Relaxed structures from a DFT study of benzotriazole adsorbed on Si(100)-(2×1), with one H on each dimer atom

They can include metastable forms and reference structures, such as a clean host or a free molecule. Learned potentials proposed many of the starting structures, and made any amorphous part.

A slab (C6H29N3Si56), relaxed in r2SCAN+rVV10 with the first 32 atoms held:
94
Lattice="10.8715 0 0 0 10.8715 0 0 0 31" pbc="T T F"
H 0.806 0.806 5.006
H 6.239 0.804 5
H 1.912 1.912 5.006
H 7.35 1.914 5
H 3.524 3.524 5.006
H 8.957 3.522 5
H 4.63 4.63 5.006
H 10.068 4.632 5
H 0.804 6.239 5
H 6.242 6.242 5.006
H 7.348 7.348 5.006
H 1.914 7.35 5
H 3.522 8.957 5
H 8.959 8.959 5.006
H 4.632 10.068 5
H 10.066 10.066 5.006
Si 0 0 5.928
Si 5.436 0 5.928
Si 2.718 2.718 5.928
Si 8.154 2.718 5.928
Si 0 5.436 5.928
Si 5.436 5.436 5.928
Si 2.718 8.154 5.928
Si 8.154 8.154 5.928
Si 4.077 1.359 7.287
Si 9.513 1.359 7.287
Si 1.359 4.077 7.287
Si 6.795 4.077 7.287
Si 4.077 6.795 7.287
Si 9.513 6.795 7.287
Si 1.359 9.513 7.287
Si 6.795 9.513 7.287
Si 8.131 0.025 8.644
Si 5.461 2.695 8.642
Si 10.848 2.741 8.644
Si 8.177 5.411 8.643
Si 2.696 5.46 8.644
Si 0.024 8.132 8.643
Si 5.413 8.176 8.644
Si 2.739 10.848 8.644
Si 1.357 1.359 9.919
Si 4.082 4.079 9.916
Si 6.794 6.79 9.917
Si 9.514 9.515 9.917
Si 6.796 1.362 10.085
Si 9.512 4.077 10.086
Si 1.359 6.796 10.084
Si 4.074 9.511 10.084
Si 10.869 0.002 11.239
Si 2.722 2.719 11.226
Si 5.438 5.433 11.24
Si 8.157 8.149 11.225
Si 5.433 0.002 11.479
Si 8.151 2.722 11.491
Si 0 5.438 11.484
Si 2.718 8.153 11.489
Si 9.59 1.291 12.734
Si 4 1.438 12.721
Si 1.44 4.001 12.714
Si 6.722 4.158 12.741
Si 4.153 6.716 12.73
Si 9.432 6.869 12.725
Si 6.865 9.429 12.707
Si 1.283 9.592 12.73
Si 2.212 0.514 13.945
Si 0.514 2.221 13.942
Si 4.928 3.222 13.949
Si 3.223 4.924 13.948
Si 5.946 7.647 13.942
Si 10.364 8.658 13.943
Si 8.655 10.354 13.92
Si 7.651 5.947 13.961
H 2.601 0.136 15.337
H 0.151 2.64 15.321
H 5.294 2.831 15.344
H 2.837 5.298 15.341
H 5.567 8.044 15.332
H 10.728 8.292 15.345
H 8.24 10.697 15.315
H 8.038 5.592 15.354
H 7.405 1.435 16.743
N 8.11 2.078 17.064
N 7.815 3.4 17.144
H 9.844 10.593 17.247
C 9.404 1.847 17.405
C 10.214 0.713 17.474
N 8.866 4.037 17.531
C 9.886 3.133 17.71
C 0.657 0.925 17.849
H 1.327 0.077 17.913
C 1.153 2.209 18.148
C 0.344 3.327 18.088
H 0.716 4.318 18.316
H 2.193 2.315 18.431

A slab (C6H29N3Si56), relaxed in r2SCAN+rVV10 with the first 32 atoms held:
94
Lattice="10.8715 0 0 0 10.8715 0 0 0 31" pbc="T T F"
H 0.806 0.806 5.006
H 6.239 0.804 5
H 1.912 1.912 5.006
H 7.35 1.914 5
H 3.524 3.524 5.006
H 8.957 3.522 5
H 4.63 4.63 5.006
H 10.068 4.632 5
H 0.804 6.239 5
H 6.242 6.242 5.006
H 7.348 7.348 5.006
H 1.914 7.35 5
H 3.522 8.957 5
H 8.959 8.959 5.006
H 4.632 10.068 5
H 10.066 10.066 5.006
Si 0 0 5.928
Si 5.436 0 5.928
Si 2.718 2.718 5.928
Si 8.154 2.718 5.928
Si 0 5.436 5.928
Si 5.436 5.436 5.928
Si 2.718 8.154 5.928
Si 8.154 8.154 5.928
Si 4.077 1.359 7.287
Si 9.513 1.359 7.287
Si 1.359 4.077 7.287
Si 6.795 4.077 7.287
Si 4.077 6.795 7.287
Si 9.513 6.795 7.287
Si 1.359 9.513 7.287
Si 6.795 9.513 7.287
Si 8.132 0.023 8.645
Si 5.46 2.694 8.644
Si 10.848 2.742 8.643
Si 8.177 5.413 8.642
Si 2.694 5.46 8.644
Si 0.023 8.131 8.645
Si 5.413 8.178 8.644
Si 2.742 10.848 8.642
Si 1.36 1.358 9.915
Si 4.078 4.077 9.917
Si 6.796 6.796 9.917
Si 9.513 9.512 9.922
Si 6.795 1.358 10.086
Si 9.511 4.078 10.082
Si 1.359 6.796 10.085
Si 4.077 9.514 10.084
Si 0.004 0.001 11.234
Si 2.716 2.719 11.23
Si 5.436 5.438 11.231
Si 8.151 8.154 11.237
Si 8.155 2.717 11.485
Si 10.867 5.438 11.483
Si 2.72 8.157 11.485
Si 5.439 10.868 11.488
Si 9.591 1.282 12.723
Si 3.997 1.432 12.722
Si 1.429 4.001 12.719
Si 6.724 4.159 12.724
Si 4.159 6.726 12.721
Si 9.434 6.872 12.728
Si 6.869 9.432 12.734
Si 1.283 9.588 12.729
Si 2.208 0.511 13.947
Si 0.505 2.214 13.944
Si 4.911 3.244 13.916
Si 3.212 4.944 13.931
Si 10.364 8.661 13.947
Si 8.665 10.364 13.938
Si 7.644 5.947 13.95
Si 5.938 7.648 13.961
H 2.593 0.142 15.345
H 0.133 2.595 15.339
H 5.264 2.891 15.326
H 2.845 5.306 15.332
H 8.027 5.557 15.341
H 10.74 8.286 15.342
H 8.301 10.749 15.327
H 5.552 8.014 15.351
H 4.781 1.089 16.51
H 7.092 3.015 16.825
N 5.517 0.543 16.929
C 7.516 2.091 17.196
N 5.304 10.1 17.184
C 6.78 0.907 17.271
C 8.829 2.02 17.621
H 9.442 2.912 17.581
N 6.379 9.594 17.684
C 7.332 10.582 17.764
C 9.396 0.825 18.108
C 8.66 10.531 18.193
H 10.431 0.829 18.426
H 9.086 9.608 18.566

A slab (C6H29N3Si56), relaxed in r2SCAN+rVV10 with the first 32 atoms held:
94
Lattice="10.8715 0 0 0 10.8715 0 0 0 31" pbc="T T F"
H 0.806 0.806 5.006
H 6.239 0.804 5
H 1.912 1.912 5.006
H 7.35 1.914 5
H 3.524 3.524 5.006
H 8.957 3.522 5
H 4.63 4.63 5.006
H 10.068 4.632 5
H 0.804 6.239 5
H 6.242 6.242 5.006
H 7.348 7.348 5.006
H 1.914 7.35 5
H 3.522 8.957 5
H 8.959 8.959 5.006
H 4.632 10.068 5
H 10.066 10.066 5.006
Si 0 0 5.928
Si 5.436 0 5.928
Si 2.718 2.718 5.928
Si 8.154 2.718 5.928
Si 0 5.436 5.928
Si 5.436 5.436 5.928
Si 2.718 8.154 5.928
Si 8.154 8.154 5.928
Si 4.077 1.359 7.287
Si 9.513 1.359 7.287
Si 1.359 4.077 7.287
Si 6.795 4.077 7.287
Si 4.077 6.795 7.287
Si 9.513 6.795 7.287
Si 1.359 9.513 7.287
Si 6.795 9.513 7.287
Si 8.131 0.023 8.644
Si 5.459 2.695 8.644
Si 10.849 2.742 8.642
Si 8.177 5.413 8.643
Si 2.695 5.461 8.643
Si 0.023 8.132 8.645
Si 5.412 8.177 8.643
Si 2.741 10.848 8.644
Si 1.358 1.359 9.915
Si 4.077 4.079 9.917
Si 6.794 6.796 9.916
Si 9.513 9.514 9.921
Si 6.795 1.358 10.085
Si 9.514 4.078 10.082
Si 1.361 6.797 10.086
Si 4.077 9.511 10.084
Si 0.003 0.002 11.235
Si 2.719 2.717 11.229
Si 5.437 5.437 11.233
Si 8.151 8.154 11.234
Si 8.158 2.718 11.482
Si -0.001 5.439 11.484
Si 2.716 8.158 11.489
Si 5.435 10.869 11.485
Si 9.59 1.284 12.726
Si 3.995 1.43 12.72
Si 1.43 3.996 12.72
Si 6.724 4.154 12.721
Si 4.157 6.723 12.727
Si 9.438 6.875 12.725
Si 6.871 9.438 12.729
Si 1.284 9.597 12.732
Si 0.509 2.209 13.946
Si 4.94 3.212 13.933
Si 3.239 4.91 13.919
Si 7.652 5.941 13.943
Si 5.95 7.644 13.949
Si 10.362 8.667 13.94
Si 8.661 10.367 13.946
Si 2.215 0.51 13.957
H 2.597 0.149 15.35
H 0.127 2.599 15.337
H 5.307 2.847 15.334
H 2.873 5.259 15.327
H 8.024 5.559 15.339
H 5.573 8.014 15.347
H 10.728 8.29 15.33
H 8.286 10.743 15.342
H 3.518 7.003 16.504
H 1 5.374 16.896
N 2.858 7.643 16.916
N 3.229 8.928 17.136
C 0.692 6.352 17.244
C 1.561 7.443 17.27
N 2.225 9.574 17.624
H 9.56 5.776 17.68
C 10.274 6.59 17.684
C 1.159 8.712 17.728
C 9.858 7.858 18.137
C 10.725 8.932 18.171
H 8.835 7.985 18.467
H 10.417 9.909 18.52

A slab (C6H29N3Si56), relaxed in r2SCAN+rVV10 with the first 32 atoms held:
94
Lattice="10.8715 0 0 0 10.8715 0 0 0 31" pbc="T T F"
H 0.806 0.806 5.006
H 6.239 0.804 5
H 1.912 1.912 5.006
H 7.35 1.914 5
H 3.524 3.524 5.006
H 8.957 3.522 5
H 4.63 4.63 5.006
H 10.068 4.632 5
H 0.804 6.239 5
H 6.242 6.242 5.006
H 7.348 7.348 5.006
H 1.914 7.35 5
H 3.522 8.957 5
H 8.959 8.959 5.006
H 4.632 10.068 5
H 10.066 10.066 5.006
Si 0 0 5.928
Si 5.436 0 5.928
Si 2.718 2.718 5.928
Si 8.154 2.718 5.928
Si 0 5.436 5.928
Si 5.436 5.436 5.928
Si 2.718 8.154 5.928
Si 8.154 8.154 5.928
Si 4.077 1.359 7.287
Si 9.513 1.359 7.287
Si 1.359 4.077 7.287
Si 6.795 4.077 7.287
Si 4.077 6.795 7.287
Si 9.513 6.795 7.287
Si 1.359 9.513 7.287
Si 6.795 9.513 7.287
Si 8.13 0.024 8.643
Si 5.459 2.696 8.642
Si 10.849 2.74 8.645
Si 8.178 5.412 8.644
Si 2.694 5.459 8.644
Si 0.024 8.13 8.642
Si 5.412 8.178 8.644
Si 2.74 10.849 8.645
Si 1.36 1.359 9.922
Si 4.076 4.076 9.916
Si 6.795 6.794 9.917
Si 9.514 9.512 9.914
Si 6.794 1.361 10.082
Si 9.514 4.077 10.086
Si 1.357 6.794 10.084
Si 4.075 9.513 10.085
Si 2.718 2.721 11.236
Si 5.434 5.436 11.231
Si 8.153 8.156 11.23
Si 10.87 10.868 11.234
Si 5.434 0.005 11.482
Si 8.155 2.717 11.485
Si 0.003 5.433 11.488
Si 2.715 8.152 11.484
Si 9.59 1.281 12.723
Si 4 1.437 12.728
Si 1.44 4.002 12.734
Si 6.713 4.147 12.724
Si 4.145 6.712 12.721
Si 9.439 6.875 12.722
Si 6.871 9.443 12.718
Si 1.284 9.588 12.729
Si 2.211 0.507 13.946
Si 0.508 2.205 13.937
Si 7.626 5.962 13.916
Si 5.927 7.66 13.93
Si 10.361 8.664 13.947
Si 8.658 10.367 13.944
Si 4.924 3.228 13.951
Si 3.224 4.934 13.962
H 2.586 0.131 15.341
H 0.126 2.568 15.326
H 5.314 2.845 15.341
H 7.976 5.61 15.326
H 5.565 8.027 15.331
H 10.731 8.279 15.344
H 8.276 10.738 15.339
H 2.857 5.32 15.351
H 9.771 6.063 16.491
H 7.844 3.751 16.783
N 10.312 5.328 16.918
C 8.764 3.328 17.166
N 0.753 5.541 17.186
C 9.946 4.064 17.255
H 7.941 1.4 17.54
C 8.831 2.014 17.591
N 1.255 4.466 17.691
C 0.266 3.513 17.76
C 10.021 1.448 18.091
C 0.313 2.185 18.189
H 10.014 0.412 18.407
H 1.232 1.759 18.572
